Relaxed crystal structures

Ca3ReO6 (P21/c), relaxed in r2SCAN:
{"group": "P2_1/c", "cell": {"a": 5.497, "b": 5.808, "c": 9.676, "beta": 124.21}, "sites": [["Ca", "2a", 0, 0, 0], ["Ca", "4e", 0.2599, 0.0599, 0.7464], ["Re", "2d", 0.5, 0, 0.5], ["O", "4e", 0.1604, 0.0543, 0.2738], ["O", "4e", 0.2645, 0.6704, 0.0466], ["O", "4e", 0.4027, 0.2209, 0.0711]]}

Ca3GeO5 (P63mc), relaxed in r2SCAN:
{"group": "P6_3mc", "cell": {"a": 7.334, "c": 5.529}, "sites": [["Ca", "6c", 0.1487, 0.8513, 0.25], ["Ge", "2b", "1/3", "2/3", 0.7842], ["O", "2a", 0, 0, -0.0102], ["O", "2b", "1/3", "2/3", 0.106], ["O", "6c", 0.2032, 0.7968, 0.6779]]}

Tl3ReO5 (R-3), relaxed in r2SCAN:
{"group": "R-3", "cell": {"a": 7.352, "c": 29.684}, "sites": [["Tl", "18f", 0.4554, 0.0068, 0.0599], ["Re", "6c", 0, 0, 0.1289], ["O", "6c", 0, 0, 0.3726], ["O", "6c", 0, 0, 0.1868], ["O", "18f", 0.7509, -0.0748, 0.1085]]}

K3ReO5 (R-3), relaxed in r2SCAN:
{"group": "R-3", "cell": {"a": 7.217, "c": 26.409}, "sites": [["K", "18f", 0.4434, 0.0059, 0.0585], ["Re", "6c", 0, 0, 0.1348], ["O", "6c", 0, 0, 0.3358], ["O", "6c", 0, 0, 0.2002], ["O", "18f", 0.7573, -0.0406, 0.112]]}

Ag3ReO5 (R-3), relaxed in r2SCAN:
{"group": "R-3", "cell": {"a": 5.409, "c": 35.93}, "sites": [["Ag", "18f", 0.3281, 0.0209, 0.0379], ["Re", "6c", 0, 0, 0.1166], ["O", "6c", 0, 0, 0.3357], ["O", "6c", 0, 0, 0.1639], ["O", "18f", 0.6919, -0.2958, 0.0994]]}

Ag2Re4O13 (I4/mmm), relaxed in r2SCAN:
{"group": "I4/mmm", "cell": {"a": 3.797, "c": 32.133}, "sites": [["Ag", "4e", 0.5, 0.5, 0.1193], ["Re", "4e", 0, 0, 0.0577], ["Re", "4e", 0, 0, 0.1833], ["O", "2a", 0, 0, 0], ["O", "4e", 0, 0, 0.1183], ["O", "4e", 0, 0, 0.2357], ["O", "8g", 0, 0.5, 0.0585], ["O", "8g", 0, 0.5, 0.1775]]}

Th2Re2O11 (I4/mmm), relaxed in r2SCAN:
{"group": "I4/mmm", "cell": {"a": 5.417, "c": 16.134}, "sites": [["Th", "4c", 0, 0.5, 0], ["Re", "4e", 0, 0, 0.1259], ["O", "2a", 0, 0, 0], ["O", "4e", 0, 0, 0.2307], ["O", "16m", 0.2399, 0.2399, 0.0969]]}
